Relaxed structures: I4/mmm Bi2O2Se(101) on P63/mmc MoSe2(0001)

3 cells of Bi2O2Se(101) on 8 of MoSe2(0001), with [11-1] along [11-20]; the film is strained by +2.8% and −1.2% in the plane and −0.7% along its normal. The learned potential PET-MAD placed the film on the substrate, for up to three pairs of terminations. DFT then relaxed up to 6 Å on each side of the interface, with the rest of the substrate held and the rest of the film rigid, and the same atoms of each slab alone.

The interface (36 Bi, 32 Mo, 36 O and 82 Se atoms), relaxed in r2SCAN+rVV10:
186
Lattice="-6.6199 0 0 3.31 -11.466 0 0 0 60.48" pbc="T T F"
Se -1.65 -10.511 6.954
Se 1.66 -10.511 6.954
Se -3.305 -7.644 6.954
Se 0.005 -7.644 6.954
Se -4.96 -4.778 6.954
Se -1.65 -4.778 6.954
Se -3.305 -1.911 6.954
Se 0.005 -1.911 6.954
Mo -3.307 -9.556 8.608
Mo 0.003 -9.556 8.608
Mo -1.652 -6.689 8.608
Mo 1.658 -6.689 8.608
Mo -3.307 -3.823 8.608
Mo 0.003 -3.823 8.608
Mo -4.962 -0.956 8.608
Mo -1.652 -0.956 8.608
Se -1.653 -10.512 10.257
Se 1.657 -10.512 10.257
Se -3.307 -7.646 10.257
Se 0.002 -7.646 10.257
Se -4.962 -4.779 10.257
Se -1.653 -4.779 10.257
Se -3.307 -1.913 10.257
Se 0.002 -1.913 10.257
Se -3.31 -9.555 13.542
Se 0 -9.555 13.542
Se -1.655 -6.688 13.542
Se 1.655 -6.688 13.542
Se -3.31 -3.822 13.542
Se 0 -3.822 13.542
Se -4.965 -0.956 13.542
Se -1.655 -0.956 13.542
Mo -1.655 -10.51 15.201
Mo 1.655 -10.51 15.201
Mo -3.31 -7.644 15.201
Mo 0 -7.644 15.201
Mo -4.965 -4.777 15.201
Mo -1.655 -4.777 15.201
Mo -3.31 -1.911 15.201
Mo 0 -1.911 15.201
Se -3.31 -9.555 16.861
Se 0 -9.555 16.861
Se -1.655 -6.688 16.861
Se 1.655 -6.688 16.861
Se -3.31 -3.822 16.861
Se 0 -3.822 16.861
Se -4.965 -0.956 16.861
Se -1.655 -0.956 16.861
Se -1.655 -10.51 20.105
Se 1.655 -10.51 20.105
Se -3.31 -7.644 20.105
Se 0 -7.644 20.105
Se -4.965 -4.777 20.105
Se -1.655 -4.777 20.105
Se -3.31 -1.911 20.105
Se 0 -1.911 20.105
Mo -3.31 -9.555 21.764
Mo 0 -9.555 21.764
Mo -1.655 -6.688 21.764
Mo 1.655 -6.688 21.764
Mo -3.31 -3.822 21.764
Mo 0 -3.822 21.764
Mo -4.965 -0.956 21.764
Mo -1.655 -0.956 21.764
Se -1.655 -10.51 23.424
Se 1.655 -10.51 23.424
Se -3.31 -7.644 23.424
Se 0 -7.644 23.424
Se -4.965 -4.777 23.424
Se -1.655 -4.777 23.424
Se -3.31 -1.911 23.424
Se 0 -1.911 23.424
Se -3.296 -9.556 26.669
Se 0.013 -9.554 26.674
Se -1.64 -6.686 26.654
Se 1.678 -6.681 26.661
Se -3.29 -3.807 26.661
Se 0.011 -3.81 26.661
Se -4.954 -0.949 26.677
Se -1.643 -0.943 26.672
Mo -1.649 -10.502 28.332
Mo 1.674 -10.504 28.334
Mo -3.282 -7.646 28.32
Mo 0.011 -7.63 28.312
Mo -4.946 -4.759 28.311
Mo -1.639 -4.781 28.314
Mo -3.291 -1.902 28.329
Mo 0.004 -1.905 28.327
Se 1.682 -6.673 29.944
Se -3.297 -9.546 30.001
Se 0.013 -9.533 29.972
Se -1.636 -6.683 29.986
Se -3.283 -3.82 29.971
Se 0.006 -3.822 29.971
Se -4.958 -0.96 29.981
Se -1.643 -0.946 30
Bi -0.423 -11.145 33.006
Bi 0.641 -7.327 33.02
Bi -4.858 -3.49 33.008
O 1.278 -9.644 33.193
O -4.266 -5.819 33.185
O -3.147 -2.001 33.183
Se -1.758 -8.773 34
Se -0.658 -4.935 34.001
Se -6.164 -1.107 33.998
O 1.497 -7.644 34.998
O -4.018 -3.818 34.993
O -2.908 -0.002 34.997
Bi 2.064 -9.841 35.175
Bi -3.465 -6.017 35.16
Bi -2.354 -2.199 35.167
Bi -1.321 -11.012 36.56
Bi -0.223 -7.189 36.566
Bi 0.883 -3.368 36.562
O 0.441 -9.396 36.828
O 1.544 -5.573 36.825
O -3.969 -1.753 36.825
Se -2.791 -8.4 37.777
Se -1.687 -4.578 37.777
Se -0.584 -0.757 37.777
O -0.593 -11.183 38.666
O 0.51 -7.36 38.666
O -5.007 -3.538 38.666
Bi 1.087 -9.594 39.033
Bi -4.429 -5.771 39.033
Bi -3.326 -1.949 39.033
Bi -2.314 -10.673 40.124
Bi -1.211 -6.851 40.124
Bi -0.108 -3.029 40.124
O -0.63 -9.074 40.493
O 0.473 -5.252 40.493
O -5.043 -1.43 40.493
Se -3.921 -8.043 41.42
Se -2.818 -4.221 41.42
Se -1.715 -0.399 41.42
O -1.706 -10.832 42.344
O -0.603 -7.01 42.344
O 0.5 -3.188 42.344
Bi -0.026 -9.243 42.711
Bi 1.077 -5.421 42.711
Bi -4.439 -1.599 42.711
Bi -3.427 -10.322 43.802
Bi -2.324 -6.5 43.802
Bi -1.221 -2.678 43.802
O -1.743 -8.723 44.171
O -0.64 -4.902 44.171
O -6.156 -1.079 44.171
Se 1.585 -7.693 45.098
Se -3.931 -3.871 45.098
Se -2.828 -0.049 45.098
O -2.82 -10.482 46.022
O -1.716 -6.659 46.022
O -0.613 -2.837 46.022
Bi -1.139 -8.892 46.389
Bi -0.036 -5.07 46.389
Bi -5.552 -1.248 46.389
Bi 2.079 -9.972 47.48
Bi -3.437 -6.15 47.48
Bi -2.334 -2.328 47.48
O -2.856 -8.373 47.849
O -1.753 -4.551 47.849
O -0.65 -0.729 47.849
Se -0.631 -11.164 48.776
Se 0.472 -7.342 48.776
Se -5.044 -3.52 48.776
O 2.724 -10.165 49.691
O -2.792 -6.343 49.691
O -1.689 -2.521 49.691
Bi -2.09 -8.492 49.969
Bi -0.986 -4.67 49.969
Bi 0.117 -0.848 49.969
Bi 1.135 -9.648 51.344
Bi -4.381 -5.826 51.344
Bi -3.278 -2.004 51.344
O -3.825 -8.104 51.557
O -2.722 -4.282 51.557
O -1.619 -0.46 51.557
Se -1.706 -10.964 52.438
Se -0.603 -7.142 52.438
Se 0.501 -3.32 52.438
O 1.903 -9.931 53.352
O -3.613 -6.109 53.352
O -2.51 -2.287 53.352
Bi -2.946 -8.175 53.531
Bi -1.842 -4.353 53.531
Bi -0.739 -0.531 53.531

The strained slab of I4/mmm Bi2O2Se(101) alone (36 Bi, 36 O and 18 Se atoms), relaxed in r2SCAN+rVV10:
90
Lattice="-6.6199 0 0 3.31 -11.466 0 0 0 33.6" pbc="T T F"
Bi -0.439 -11.345 6.524
Bi 0.663 -7.523 6.525
Bi -4.853 -3.701 6.525
O 1.322 -9.607 6.706
O -4.194 -5.785 6.706
O -3.09 -1.962 6.707
Se -1.674 -8.597 7.584
Se -0.57 -4.776 7.583
Se -6.086 -0.954 7.584
O 0.431 -11.439 8.495
O 1.535 -7.616 8.496
O -3.982 -3.794 8.496
Bi 2.072 -9.892 8.707
Bi -3.444 -6.07 8.707
Bi -2.34 -2.249 8.707
Bi -1.327 -11.072 10.091
Bi -0.223 -7.249 10.091
Bi 0.88 -3.427 10.091
O 0.496 -9.376 10.355
O 1.599 -5.554 10.355
O -3.917 -1.732 10.356
Se -2.756 -8.341 11.306
Se -1.653 -4.519 11.306
Se -0.549 -0.696 11.306
O -0.562 -11.176 12.206
O 0.541 -7.354 12.206
O -4.975 -3.532 12.206
Bi 1.119 -9.587 12.573
Bi -4.398 -5.765 12.573
Bi -3.295 -1.943 12.573
Bi -2.283 -10.666 13.664
Bi -1.179 -6.844 13.664
Bi -0.076 -3.022 13.664
O -0.599 -9.067 14.033
O 0.505 -5.245 14.033
O -5.012 -1.423 14.033
Se -3.89 -8.036 14.96
Se -2.787 -4.214 14.96
Se -1.683 -0.392 14.96
O -1.675 -10.825 15.884
O -0.572 -7.003 15.884
O 0.532 -3.181 15.884
Bi 0.006 -9.236 16.251
Bi 1.109 -5.414 16.251
Bi -4.408 -1.592 16.251
Bi -3.396 -10.315 17.342
Bi -2.293 -6.493 17.342
Bi -1.189 -2.671 17.342
O -1.712 -8.717 17.711
O -0.608 -4.895 17.711
O -6.125 -1.073 17.711
Se 1.617 -7.686 18.638
Se -3.9 -3.864 18.638
Se -2.796 -0.042 18.638
O -2.788 -10.475 19.562
O -1.685 -6.653 19.562
O -0.582 -2.831 19.562
Bi -1.108 -8.886 19.929
Bi -0.004 -5.064 19.929
Bi -5.521 -1.242 19.929
Bi 2.111 -9.965 21.02
Bi -3.406 -6.143 21.02
Bi -2.302 -2.321 21.02
O -2.825 -8.366 21.389
O -1.722 -4.544 21.389
O -0.618 -0.722 21.389
Se -0.6 -11.157 22.316
Se 0.504 -7.335 22.316
Se -5.013 -3.513 22.316
O 2.756 -10.158 23.231
O -2.761 -6.336 23.231
O -1.658 -2.514 23.231
Bi -2.058 -8.486 23.509
Bi -0.955 -4.664 23.509
Bi 0.148 -0.842 23.509
Bi 1.167 -9.641 24.884
Bi -4.35 -5.819 24.884
Bi -3.246 -1.997 24.884
O -3.794 -8.097 25.097
O -2.691 -4.275 25.097
O -1.587 -0.453 25.097
Se -1.675 -10.957 25.978
Se -0.571 -7.135 25.978
Se 0.532 -3.313 25.978
O 1.935 -9.925 26.892
O -3.582 -6.103 26.892
O -2.479 -2.28 26.892
Bi -2.914 -8.168 27.071
Bi -1.811 -4.346 27.071
Bi -0.708 -0.524 27.071
